Relaxed surfaces of IBiZn6O8F8 (P2/m)

Miller indices refer to the conventional cell with roughly a = 9.4 Å, b = 6.3 Å, c = 4.7 Å, beta = 92.0°. A slab's termination, or an adsorbate's site, needn't be the most stable one. Unless it was free, the lattice is the bulk crystal's, which may come from another functional.

A (20-1) slab (4 Bi, 32 F, 4 I, 32 O and 24 Zn atoms), relaxed in r2SCAN+rVV10:
96
Lattice="6.3723 0 0 0 12.966 0 0 0 27.0708" pbc="T T F"
O 1.375 6.514 7.102
O 4.998 6.514 7.102
F 1.601 0.057 7.247
F 4.771 0.057 7.247
Zn 0 0.079 8.334
O 3.186 4.537 8.344
Bi 3.186 6.541 8.302
O 3.186 8.56 8.303
F 0 10.916 8.3
Zn 3.186 0.071 8.37
I 0 6.531 8.386
O 0 8.411 8.379
F 0 2.177 8.457
O 0 4.66 8.476
F 3.186 2.109 8.555
Zn 1.57 9.676 8.611
Zn 4.802 9.676 8.611
F 3.186 10.979 8.608
Zn 1.594 3.405 8.712
Zn 4.778 3.405 8.712
O 1.432 6.566 9.697
O 4.94 6.566 9.697
F 1.565 0.094 9.784
F 4.807 0.094 9.784
O 1.422 9.856 10.612
O 4.95 9.856 10.612
F 1.592 3.311 10.682
F 4.78 3.311 10.682
Zn 1.568 0.032 11.744
Zn 4.804 0.032 11.744
F 3.186 5.342 11.72
O 3.186 7.864 11.741
F 0 1.357 11.799
Zn 1.578 6.667 11.779
Zn 4.795 6.667 11.779
O 0 7.979 11.847
F 0 5.355 11.866
I 0 9.825 11.893
O 0 11.666 11.883
F 3.186 1.356 12.016
Zn 0 3.351 11.994
Zn 3.186 3.356 11.985
Bi 3.186 9.839 11.968
O 3.186 11.826 11.988
O 1.392 9.789 13.198
O 4.98 9.789 13.198
F 1.597 3.419 13.254
F 4.775 3.419 13.254
F 1.597 6.55 13.817
F 4.775 6.55 13.817
O 1.392 0.179 13.873
O 4.98 0.179 13.873
Bi 3.186 0.129 15.102
Zn 0 6.617 15.077
Zn 3.186 6.612 15.086
F 3.186 8.612 15.055
O 3.186 11.109 15.083
I 0 0.143 15.178
O 0 1.99 15.224
F 0 4.613 15.205
O 0 11.268 15.187
O 3.186 2.104 15.33
Zn 1.578 3.301 15.292
Zn 4.795 3.301 15.292
F 0 8.611 15.272
Zn 1.568 9.936 15.327
Zn 4.804 9.936 15.327
F 3.186 4.626 15.351
F 1.592 6.657 16.389
F 4.78 6.657 16.389
O 1.422 0.113 16.458
O 4.95 0.113 16.458
F 1.565 9.875 17.286
F 4.807 9.875 17.286
O 1.432 3.402 17.373
O 4.94 3.402 17.373
Zn 1.594 6.563 18.358
Zn 4.778 6.563 18.358
Zn 1.57 0.292 18.46
Zn 4.802 0.292 18.46
F 3.186 7.859 18.516
F 3.186 11.955 18.463
O 0 5.308 18.595
F 0 7.791 18.614
O 0 1.557 18.691
I 0 3.437 18.685
O 3.186 5.431 18.727
Zn 0 9.89 18.737
Zn 3.186 9.898 18.701
O 3.186 1.409 18.768
Bi 3.186 3.427 18.769
F 0 12.018 18.77
F 1.601 9.911 19.823
F 4.771 9.911 19.823
O 1.375 3.454 19.969
O 4.998 3.454 19.969

A (10-1) slab (3 Bi, 24 F, 3 I, 24 O and 18 Zn atoms), relaxed in r2SCAN+rVV10 with the first 32 atoms held:
72
Lattice="6.3723 0 0 0 10.2495 0 0 0 27.8387" pbc="T T F"
F 1.597 8.502 11.457
F 4.775 8.502 11.457
Zn 1.572 5.011 11.568
Zn 4.8 5.011 11.568
O 1.408 1.588 11.803
O 4.965 1.588 11.803
F 0 6.264 11.976
F 3.186 6.21 12.156
Zn 0 8.137 12.693
Zn 3.186 8.137 12.693
F 3.186 10.065 13.23
F 0 10.01 13.41
O 1.408 4.437 13.583
O 4.965 4.437 13.583
Zn 1.572 1.014 13.817
Zn 4.8 1.014 13.817
F 1.597 7.772 13.929
F 4.775 7.772 13.929
O 3.186 2.16 14.1
O 0 2.258 14.238
I 0 4.017 14.806
Bi 3.186 4.017 14.806
O 0 5.776 15.374
O 3.186 5.873 15.512
F 1.597 0.261 15.683
F 4.775 0.261 15.683
Zn 1.572 7.019 15.795
Zn 4.8 7.019 15.795
O 1.408 3.596 16.03
O 4.965 3.596 16.03
F 0 8.272 16.203
F 3.186 8.218 16.382
F 1.585 6.182 7.323
F 4.787 6.182 7.323
Zn 0 6.245 8.444
Zn 3.186 6.247 8.419
F 0 8.211 8.946
F 3.186 8.161 8.946
O 1.393 2.447 9.349
O 4.98 2.447 9.349
F 1.598 5.855 9.741
F 4.775 5.855 9.741
Zn 1.589 9.322 9.672
Zn 4.784 9.322 9.672
O 3.186 0.193 9.786
O 0 0.254 9.937
Bi 3.186 2.052 10.536
I 0 2.043 10.551
O 0 3.791 11.163
O 3.186 3.9 11.262
Zn 3.186 10.145 16.93
Zn 0 10.154 16.924
F 3.186 1.835 17.498
F 0 1.787 17.774
O 1.425 6.348 17.824
O 4.947 6.348 17.824
Zn 1.566 3.114 17.994
Zn 4.807 3.114 17.994
F 1.585 9.801 18.122
F 4.787 9.801 18.122
O 3.186 4.054 18.553
O 0 4.189 18.558
I 0 6.011 19.108
Bi 3.186 5.992 19.171
O 0 7.791 19.605
O 3.186 7.882 19.809
Zn 1.604 9.106 20.014
Zn 4.769 9.106 20.014
O 1.381 5.593 20.316
O 4.991 5.593 20.316
F 3.186 10.191 20.535
F 0 10.026 20.645

A (100) slab (2 Bi, 16 F, 2 I, 16 O and 12 Zn atoms), relaxed in r2SCAN+rVV10 with the first 24 atoms held:
48
Lattice="4.6794 0 0 0 6.3723 0 0 0 32.4511" pbc="T T F"
O 0.925 1.408 11.814
O 0.925 4.965 11.814
I 0 0 12.719
Bi 0 3.186 12.719
O 3.755 1.408 13.624
O 3.755 4.965 13.624
O 1.268 0 14.064
O 1.435 3.186 14.093
Zn 2.182 1.572 15.007
Zn 2.182 4.8 15.007
F 3.227 3.186 15.837
F 3.088 0 15.964
F 0.82 1.597 16.488
F 0.82 4.775 16.488
Zn 4.539 0 17.348
Zn 4.539 3.186 17.348
F 3.579 1.597 18.208
F 3.579 4.775 18.208
F 1.311 0 18.732
F 1.172 3.186 18.858
Zn 2.217 1.572 19.689
Zn 2.217 4.8 19.689
O 3.131 0 20.632
O 2.964 3.186 20.602
F 0.774 1.601 7.12
F 0.774 4.771 7.12
Zn 0.186 0 8.051
Zn 0.179 3.186 8.071
F 3.742 1.592 8.876
F 3.742 4.78 8.876
F 1.552 0 9.49
F 1.404 3.186 9.634
Zn 2.497 1.571 10.433
Zn 2.497 4.801 10.433
O 3.251 3.186 11.337
O 3.414 0 11.37
O 0.649 1.412 21.089
O 0.649 4.96 21.089
I 4.39 0 21.982
Bi 4.39 3.186 21.992
O 3.439 1.402 22.865
O 3.439 4.97 22.865
O 0.932 0 23.358
O 1.043 3.186 23.471
Zn 1.976 1.578 24.283
Zn 1.976 4.794 24.283
F 2.792 3.186 25.114
F 2.391 0 25.342

A (100) slab (4 Bi, 32 F, 4 I, 32 O and 24 Zn atoms), relaxed in r2SCAN+rVV10:
96
Lattice="6.3723 0 0 0 9.3588 0 0 0 32.9751" pbc="T T F"
F 1.664 1.335 7.892
F 4.708 1.335 7.892
F 1.748 5.557 8.023
F 4.625 5.557 8.023
Zn 0 5.078 8.066
Zn 3.186 0.339 8.243
F 0 7.537 8.577
F 3.186 7.88 8.618
F 0 3.254 8.658
F 3.186 3.523 9.485
Zn 1.535 2.293 9.604
Zn 4.838 2.293 9.604
Zn 1.589 6.868 9.557
Zn 4.784 6.868 9.557
O 3.186 1.126 10.22
O 0 1.193 10.402
O 0 5.8 10.448
O 3.186 6.212 10.533
O 1.401 8.377 10.97
O 4.972 8.377 10.97
O 1.324 3.653 11.12
O 5.048 3.653 11.12
Bi 3.186 4.589 11.68
I 0 -0.001 11.818
Bi 3.186 9.318 11.863
I 0 4.711 11.971
O 1.42 0.988 12.657
O 4.952 0.988 12.657
O 1.444 5.659 12.72
O 4.928 5.659 12.72
O 3.186 3.253 13.173
O 0 8.165 13.23
O 3.186 7.983 13.316
O 0 3.538 13.401
Zn 1.588 2.52 14.142
Zn 4.784 2.52 14.142
Zn 1.573 7.161 14.156
Zn 4.799 7.161 14.156
F 3.186 1.428 14.91
F 3.186 6.144 15.011
F 0 1.556 15.05
F 0 6.231 15.069
F 1.575 8.521 15.641
F 4.797 8.521 15.641
F 1.629 3.823 15.682
F 4.743 3.823 15.682
Zn 3.186 0.122 16.447
Zn 0 0.17 16.494
Zn 0 4.79 16.481
Zn 3.186 4.838 16.528
F 1.629 1.137 17.293
F 4.743 1.137 17.293
F 1.575 5.798 17.334
F 4.797 5.798 17.334
F 0 3.404 17.925
F 0 8.088 17.906
F 3.186 8.174 17.964
F 3.186 3.532 18.065
Zn 1.588 2.44 18.833
Zn 4.784 2.44 18.833
Zn 1.573 7.157 18.819
Zn 4.799 7.157 18.819
O 0 1.422 19.574
O 0 6.154 19.746
O 3.186 6.336 19.659
O 3.186 1.707 19.802
O 1.42 3.972 20.318
O 4.952 3.972 20.318
O 1.444 8.66 20.255
O 4.928 8.66 20.255
I 0 0.249 21.004
Bi 3.186 5.001 21.112
I 0 4.961 21.157
Bi 3.186 0.371 21.296
O 1.324 1.307 21.855
O 5.048 1.307 21.855
O 1.401 5.942 22.005
O 4.972 5.942 22.005
O 3.186 8.107 22.442
O 0 8.518 22.527
O 0 3.767 22.574
O 3.186 3.833 22.755
Zn 1.535 2.666 23.371
Zn 4.838 2.666 23.371
Zn 1.589 7.45 23.418
Zn 4.784 7.45 23.418
F 3.186 1.437 23.49
F 0 1.705 24.317
F 3.186 6.439 24.357
F 0 6.782 24.398
Zn 3.186 4.62 24.732
Zn 0 9.241 24.909
F 1.748 8.762 24.952
F 4.625 8.762 24.952
F 1.664 3.625 25.083
F 4.708 3.625 25.083

A (20-1) slab (6 Bi, 48 F, 6 I, 48 O and 36 Zn atoms), relaxed in r2SCAN+rVV10 with the first 48 atoms held:
144
Lattice="6.3723 0 0 0 12.966 0 0 0 33.7528" pbc="T T F"
O 1.408 0.138 13.912
O 4.965 0.138 13.912
F 1.597 6.564 13.918
F 4.775 6.564 13.918
F 0 4.618 15.139
F 3.186 8.62 15.085
O 3.186 11.12 15.144
I 0 0.139 15.206
Bi 3.186 0.139 15.206
O 0 1.987 15.17
Zn 1.572 3.3 15.162
Zn 4.8 3.3 15.162
Zn 0 6.622 15.206
Zn 3.186 6.622 15.206
Zn 1.572 9.944 15.25
Zn 4.8 9.944 15.25
O 0 11.257 15.242
O 3.186 2.125 15.268
F 3.186 4.625 15.326
F 0 8.627 15.273
O 1.408 0.141 16.5
O 4.965 0.141 16.5
F 1.597 6.68 16.494
F 4.775 6.68 16.494
O 1.408 3.414 17.253
O 4.965 3.414 17.253
F 1.597 9.841 17.259
F 4.775 9.841 17.259
F 3.186 11.896 18.426
O 3.186 1.43 18.485
I 0 3.416 18.547
Bi 3.186 3.416 18.547
O 0 5.264 18.511
Zn 1.572 6.577 18.503
Zn 4.8 6.577 18.503
F 0 7.894 18.48
Zn 0 9.899 18.547
Zn 3.186 9.899 18.547
Zn 1.572 0.254 18.591
Zn 4.8 0.254 18.591
O 0 1.568 18.583
O 3.186 5.401 18.609
F 0 11.903 18.614
F 3.186 7.901 18.667
O 1.408 3.417 19.841
O 4.965 3.417 19.841
F 1.597 9.957 19.835
F 4.775 9.957 19.835
O 1.378 6.518 7.134
O 4.995 6.518 7.134
F 1.604 0.027 7.271
F 4.768 0.027 7.271
O 3.186 4.532 8.331
Bi 3.186 6.537 8.34
O 3.186 8.556 8.327
F 0 10.907 8.298
Zn 0 0.069 8.355
Zn 3.186 0.061 8.4
F 0 2.171 8.4
I 0 6.527 8.416
O 0 8.406 8.404
F 3.186 2.102 8.507
O 0 4.653 8.477
Zn 1.568 9.67 8.602
Zn 4.804 9.67 8.602
F 3.186 10.972 8.636
Zn 1.594 3.397 8.654
Zn 4.779 3.397 8.654
O 1.429 6.553 9.732
O 4.944 6.553 9.732
F 1.56 0.105 9.81
F 4.812 0.105 9.81
F 1.588 3.301 10.624
F 4.784 3.301 10.624
O 1.414 9.836 10.605
O 4.958 9.836 10.605
F 3.186 5.341 11.743
Zn 1.57 0.029 11.782
Zn 4.803 0.029 11.782
F 0 1.351 11.826
O 3.186 7.852 11.767
Zn 0 3.349 11.919
Zn 3.186 3.342 11.905
F 0 5.359 11.899
Zn 1.578 6.659 11.862
Zn 4.794 6.659 11.862
O 0 7.971 11.874
I 0 9.817 11.891
Bi 3.186 9.832 11.93
O 0 11.656 11.88
F 3.186 1.352 11.995
O 3.186 11.813 11.967
F 1.6 3.425 13.17
F 4.773 3.425 13.17
O 1.402 9.791 13.184
O 4.97 9.791 13.184
F 1.6 0.13 20.583
F 4.773 0.13 20.583
O 1.402 6.73 20.569
O 4.97 6.73 20.569
Zn 0 0.206 21.834
Zn 3.186 0.213 21.848
F 3.186 2.203 21.758
O 3.186 4.708 21.786
Bi 3.186 6.688 21.823
F 0 2.204 21.927
O 0 4.865 21.873
I 0 6.704 21.862
O 0 8.55 21.879
Zn 1.578 9.861 21.89
Zn 4.794 9.861 21.89
F 0 11.162 21.854
Zn 1.57 3.526 21.971
Zn 4.803 3.526 21.971
O 3.186 8.669 21.986
F 3.186 11.18 22.009
F 1.588 0.254 23.129
F 4.784 0.254 23.129
O 1.414 6.685 23.148
O 4.958 6.685 23.148
F 1.56 3.45 23.943
F 4.812 3.45 23.943
O 1.429 9.967 24.021
O 4.944 9.967 24.021
Zn 1.594 0.158 25.099
Zn 4.779 0.158 25.099
F 3.186 5.549 25.117
F 3.186 1.453 25.246
Zn 1.568 6.851 25.151
Zn 4.804 6.851 25.151
O 0 8.115 25.349
I 0 9.994 25.337
O 0 11.868 25.276
F 0 1.384 25.353
Zn 0 3.486 25.397
Zn 3.186 3.494 25.353
O 3.186 7.964 25.426
Bi 3.186 9.984 25.412
O 3.186 11.989 25.422
F 0 5.614 25.455
F 1.604 3.528 26.482
F 4.768 3.528 26.482
O 1.378 10.002 26.619
O 4.995 10.002 26.619
